Relaxed surfaces of Os2SeTe3 (P21)

Miller indices refer to the conventional cell with roughly a = 6.3 Å, b = 6.3 Å, c = 6.3 Å, beta = 89.0°. A slab's termination, or an adsorbate's site, needn't be the most stable one. Unless it was free, the lattice is the bulk crystal's, which may come from another functional.

A (001) slab (8 Os, 4 Se and 12 Te atoms), relaxed in r2SCAN:
24
Lattice="6.3381 0 0 0 6.3356 0 0 0 25.542" pbc="T T F"
Te 5.483 5.445 7.113
Se 2.304 3.984 7.377
Os 3.197 6.197 8.111
Os 0.098 3.209 8.165
Te 0.823 0.762 8.745
Te 3.993 2.318 8.735
Te 3.997 5.459 10.38
Te 0.824 3.896 10.468
Os 3.204 3.091 11.215
Os 0.001 6.285 11.167
Te 2.38 0.718 12.014
Se 5.571 2.29 11.975
Te 5.549 5.415 13.528
Se 2.402 3.843 13.567
Os 0.035 3.042 14.327
Os 3.17 6.183 14.375
Te 3.993 2.237 15.074
Te 0.828 0.674 15.162
Te 0.824 3.816 16.807
Te 3.992 5.371 16.797
Os 3.267 2.924 17.377
Os 0.028 6.272 17.431
Se 5.473 2.149 18.165
Te 2.314 0.689 18.429

A (001) slab (8 Os, 4 Se and 12 Te atoms), relaxed in r2SCAN:
24
Lattice="6.3381 0 0 0 6.3356 0 0 0 25.493" pbc="T T F"
Te 4.035 5.473 7.122
Te 0.88 3.951 7.268
Os 6.301 6.279 8.099
Os 3.156 3.203 8.247
Se 5.547 2.304 8.743
Te 2.364 0.764 8.767
Te 5.534 5.398 10.326
Se 2.384 3.855 10.403
Os 0.045 3.044 11.12
Os 3.171 6.179 11.133
Te 3.985 2.236 11.946
Te 0.81 0.658 11.968
Te 0.816 3.796 13.547
Te 3.979 5.374 13.525
Os 3.214 2.988 14.373
Os 0.002 6.189 14.36
Se 5.553 2.177 15.09
Te 2.365 0.634 15.167
Se 2.378 3.728 16.75
Te 5.533 5.268 16.726
Os 6.325 2.829 17.246
Os 3.132 6.088 17.394
Te 4.049 2.08 18.225
Te 0.866 0.559 18.371

A (010) slab (8 Os, 4 Se and 12 Te atoms), relaxed in r2SCAN with the first 12 atoms held:
24
Lattice="6.3356 0 0 -0.1012 6.3374 0 0 0 25.4925" pbc="T T F"
Se 3.938 0.801 10.385
Te 0.726 5.581 10.359
Os 6.283 1.581 11.154
Os 3.098 4.785 11.183
Te 2.339 2.358 11.963
Te 5.474 3.95 11.964
Te 5.509 0.756 13.528
Se 2.296 5.536 13.555
Os -0.048 4.756 14.323
Os 3.136 1.552 14.352
Te 0.761 2.388 15.133
Te 3.896 3.979 15.132
Te 5.442 0.718 7.142
Se 2.223 5.605 7.357
Os 0.007 4.816 8.081
Os 3.186 1.452 8.216
Te 0.774 2.388 8.729
Te 3.923 3.954 8.738
Se 3.951 0.807 16.772
Te 0.713 5.606 16.751
Os 6.29 1.658 17.394
Os 3.13 4.775 17.373
Te 2.262 2.438 18.291
Te 5.392 3.965 18.38

A (102) slab (16 Os, 8 Se and 24 Te atoms), relaxed in r2SCAN:
48
Lattice="6.3381 0 0 0 14.0771 0 0 0 25.7374" pbc="T T F"
Te 4.963 1.971 8.051
Te 4.205 9.34 8.111
Te 3.874 5.817 8.169
Se 5.89 12.798 8.23
Os 2.907 3.523 8.736
Os 0.119 10.459 8.681
Se 1.961 1.218 8.794
Te 0.478 4.527 8.905
Te 0.952 7.98 8.92
Te 2.527 11.498 8.889
Os 3.789 13.763 8.948
Os 6.271 0.568 10.027
Os 3.292 7.653 9.998
Se 5.597 7.267 11.045
Te 5.603 10.739 11.026
Te 3.915 3.775 11.059
Te 4.056 0.251 11.364
Os 6.282 4.849 11.424
Os 3.262 11.834 11.411
Se 2.458 9.372 11.746
Te 0.774 2.393 11.827
Te 2.342 5.944 11.798
Te 0.887 12.954 11.781
Os 0 8.972 12.794
Os 3.169 2.078 12.944
Te 5.511 5.107 13.939
Te 3.943 8.658 13.91
Se 5.627 1.678 13.991
Te 4.056 12.173 13.956
Os 3.113 6.202 14.313
Os 0.093 13.294 14.327
Te 0.887 10.799 14.374
Te 2.434 0.312 14.711
Se 2.428 3.784 14.693
Te 0.746 7.276 14.678
Os 0.123 3.398 15.739
Os 3.102 10.483 15.711
Te 4.121 3.071 16.818
Te 3.647 6.524 16.833
Os 0.62 11.365 16.789
Te 5.696 13.63 16.849
Se 5.13 9.833 16.943
Os 6.076 7.527 17.002
Os 3.288 0.592 17.057
Se 2.721 12.33 17.507
Te 1.036 1.711 17.626
Te 0.705 5.234 17.568
Te 1.794 9.079 17.687

A (100) slab (8 Os, 4 Se and 12 Te atoms), relaxed in r2SCAN with the first 12 atoms held:
24
Lattice="6.3381 0 0 0 6.3382 0 0 0 25.4882" pbc="T T F"
Se 2.401 0.941 10.389
Te 0.809 4.119 10.381
Os 0.03 1.704 11.179
Os 3.199 4.938 11.165
Te 3.979 2.523 11.963
Se 5.571 5.701 11.955
Te 0.811 2.578 13.541
Te 2.375 5.771 13.525
Os 0.001 4.959 14.312
Os 3.17 1.784 14.367
Te 3.98 4.165 15.138
Te 5.544 0.972 15.154
Te 0.809 2.542 7.145
Te 2.323 5.74 7.152
Os 0.041 4.826 8.111
Os 3.077 1.64 8.207
Te 5.521 0.872 8.78
Te 3.965 4.052 8.754
Se 2.387 1.026 16.793
Te 0.83 4.203 16.793
Os 6.328 1.75 17.407
Os 3.279 5.027 17.383
Se 5.509 5.887 18.176
Te 4.034 2.697 18.302
